Relaxed structures: P4/nmm SnO(001) on Amm2 BaTiO3(010)

3 cells of SnO(001) on 2 of BaTiO3(010), with [100] along [100]; the film is strained by +4.6% and −0.2% in the plane and −0.4% along its normal. The learned potential PET-MAD placed the film on the substrate, for up to three pairs of terminations. DFT then relaxed up to 6 Å on each side of the interface, with the rest of the substrate held and the rest of the film rigid, and the same atoms of each slab alone.

The interface (14 Ba, 72 O, 30 Sn and 14 Ti atoms), relaxed in r2SCAN+rVV10:
130
Lattice="3.9716 0 0 0 11.3665 0 0 0 57.6" pbc="T T F"
O 1.984 1.417 7.107
O 1.984 7.101 7.107
Ba 0.003 0.006 8.167
Ba 0.003 5.689 8.167
Ti 1.995 2.628 8.35
O 3.967 3.015 8.264
Ti 1.995 8.311 8.35
O 3.967 8.698 8.264
O 1.982 4.432 9.65
O 1.982 10.115 9.65
O 1.986 1.513 9.77
O 1.986 7.196 9.77
O 3.968 0.065 11.1
Ba 0.003 2.854 11.15
Ti 1.992 5.599 11.096
O 3.968 5.748 11.1
Ba 0.003 8.537 11.15
Ti 1.992 11.283 11.096
O 1.986 4.354 12.513
O 1.986 10.038 12.513
O 1.986 1.513 12.56
O 1.986 7.196 12.56
Ba 0 0.007 13.954
Ti 1.986 2.783 13.954
O 0 2.919 13.954
Ba 0 5.691 13.954
Ti 1.986 8.466 13.954
O 0 8.603 13.954
O 1.986 1.513 15.348
O 1.986 7.196 15.348
O 1.986 4.354 15.394
O 1.986 10.038 15.394
O 0 0.078 16.788
Ba 0 2.849 16.788
Ti 1.986 5.625 16.788
O 0 5.761 16.788
Ba 0 8.532 16.788
Ti 1.986 11.308 16.788
O 1.986 1.513 18.228
O 1.986 4.354 18.182
O 1.986 7.196 18.228
O 1.986 10.038 18.182
Ba 0 0.007 19.622
Ti 1.986 2.783 19.622
O 0 2.919 19.622
Ba 0 5.691 19.622
Ti 1.986 8.466 19.622
O 0 8.603 19.622
O 1.99 1.522 21
O 1.99 7.205 21.001
O 1.992 4.349 21.094
O 1.992 10.03 21.089
Ba 3.963 2.87 22.431
Ba 3.963 8.554 22.435
O 0.027 0.08 22.467
Ti 1.935 5.618 22.48
O 0.028 5.769 22.476
Ti 1.937 11.296 22.477
O 1.995 1.516 23.813
O 1.995 7.22 23.807
O 1.994 4.459 23.939
O 1.992 10.128 23.931
Ti 1.983 2.676 25.208
O 0.007 3.019 25.225
Ti 1.985 8.343 25.222
O 0.004 8.717 25.292
Ba 3.967 0.064 25.37
Ba 3.968 5.711 25.408
O 1.988 1.525 26.512
O 1.986 7.126 26.477
Sn 3.957 3.985 28.92
Sn 3.955 0.129 28.993
Sn 3.958 7.791 28.972
O 3.956 2.08 30.033
O 1.973 3.964 29.968
O 1.97 0.178 30.051
O 3.961 5.839 30.117
O 1.972 7.766 30.103
O 3.956 9.678 30.226
Sn 1.971 2.09 31.15
Sn 1.974 5.857 31.194
Sn 1.97 9.646 31.266
Sn 3.953 0.168 33.679
Sn 3.953 3.956 33.679
Sn 3.953 7.745 33.679
O 1.968 0.166 34.77
O 3.953 2.062 34.843
O 1.968 3.955 34.77
O 3.953 5.851 34.843
O 1.968 7.744 34.77
O 3.953 9.64 34.843
Sn 1.967 2.061 35.932
Sn 1.967 5.85 35.932
Sn 1.967 9.639 35.932
Sn 3.953 0.168 38.428
Sn 3.953 3.956 38.428
Sn 3.953 7.745 38.428
O 1.968 0.166 39.52
O 1.968 3.955 39.52
O 1.968 7.744 39.52
O 3.953 2.062 39.592
O 3.953 5.851 39.592
O 3.953 9.64 39.592
Sn 1.967 2.061 40.681
Sn 1.967 5.85 40.681
Sn 1.967 9.639 40.681
Sn 3.953 0.168 43.177
Sn 3.953 3.956 43.177
Sn 3.953 7.745 43.177
O 1.968 0.166 44.269
O 3.953 2.062 44.342
O 1.968 3.955 44.269
O 3.953 5.851 44.342
O 1.968 7.744 44.269
O 3.953 9.64 44.342
Sn 1.967 2.061 45.431
Sn 1.967 5.85 45.431
Sn 1.967 9.639 45.431
Sn 3.949 0.169 48.082
Sn 3.949 3.958 48.082
Sn 3.949 7.746 48.082
O 1.963 0.171 49.168
O 1.963 3.959 49.168
O 1.963 7.748 49.168
O 3.948 2.064 49.251
O 3.948 5.853 49.251
O 3.948 9.642 49.251
Sn 1.963 2.065 50.341
Sn 1.963 5.854 50.341
Sn 1.963 9.643 50.341

The strained slab of P4/nmm SnO(001) alone (30 O and 30 Sn atoms), relaxed in r2SCAN+rVV10:
60
Lattice="3.9716 0 0 0 11.3665 0 0 0 35.84" pbc="T T F"
Sn 3.949 0.161 7.21
Sn 3.95 3.95 7.21
Sn 3.95 7.738 7.21
O 1.963 0.16 8.299
O 1.964 3.949 8.298
O 1.964 7.738 8.298
O 3.949 2.055 8.38
O 3.95 5.844 8.38
O 3.95 9.632 8.381
Sn 1.964 2.055 9.466
Sn 1.965 5.844 9.466
Sn 1.964 9.632 9.466
Sn 3.953 0.158 12.045
Sn 3.953 3.947 12.045
Sn 3.953 7.736 12.045
O 1.968 0.156 13.137
O 1.968 3.945 13.137
O 1.968 7.734 13.137
O 3.953 2.053 13.209
O 3.953 5.841 13.209
O 3.953 9.63 13.209
Sn 1.967 2.052 14.298
Sn 1.967 5.84 14.298
Sn 1.967 9.629 14.298
Sn 3.953 0.158 16.794
Sn 3.953 3.947 16.794
Sn 3.953 7.736 16.794
O 1.968 0.156 17.886
O 1.968 3.945 17.886
O 1.968 7.734 17.886
O 3.953 2.053 17.959
O 3.953 5.841 17.959
O 3.953 9.63 17.959
Sn 1.967 2.052 19.048
Sn 1.967 5.84 19.048
Sn 1.967 9.629 19.048
Sn 3.953 0.158 21.544
Sn 3.953 3.947 21.544
Sn 3.953 7.736 21.544
O 1.968 0.156 22.635
O 1.968 3.945 22.635
O 1.968 7.734 22.635
O 3.953 2.053 22.708
O 3.953 5.841 22.708
O 3.953 9.63 22.708
Sn 1.967 2.052 23.797
Sn 1.967 5.84 23.797
Sn 1.967 9.629 23.797
Sn 3.949 0.159 26.448
Sn 3.949 3.948 26.448
Sn 3.949 7.737 26.448
O 1.963 0.161 27.534
O 1.963 3.95 27.534
O 1.963 7.739 27.534
O 3.948 2.054 27.618
O 3.948 5.843 27.618
O 3.948 9.632 27.618
Sn 1.963 2.056 28.708
Sn 1.963 5.845 28.708
Sn 1.963 9.633 28.708
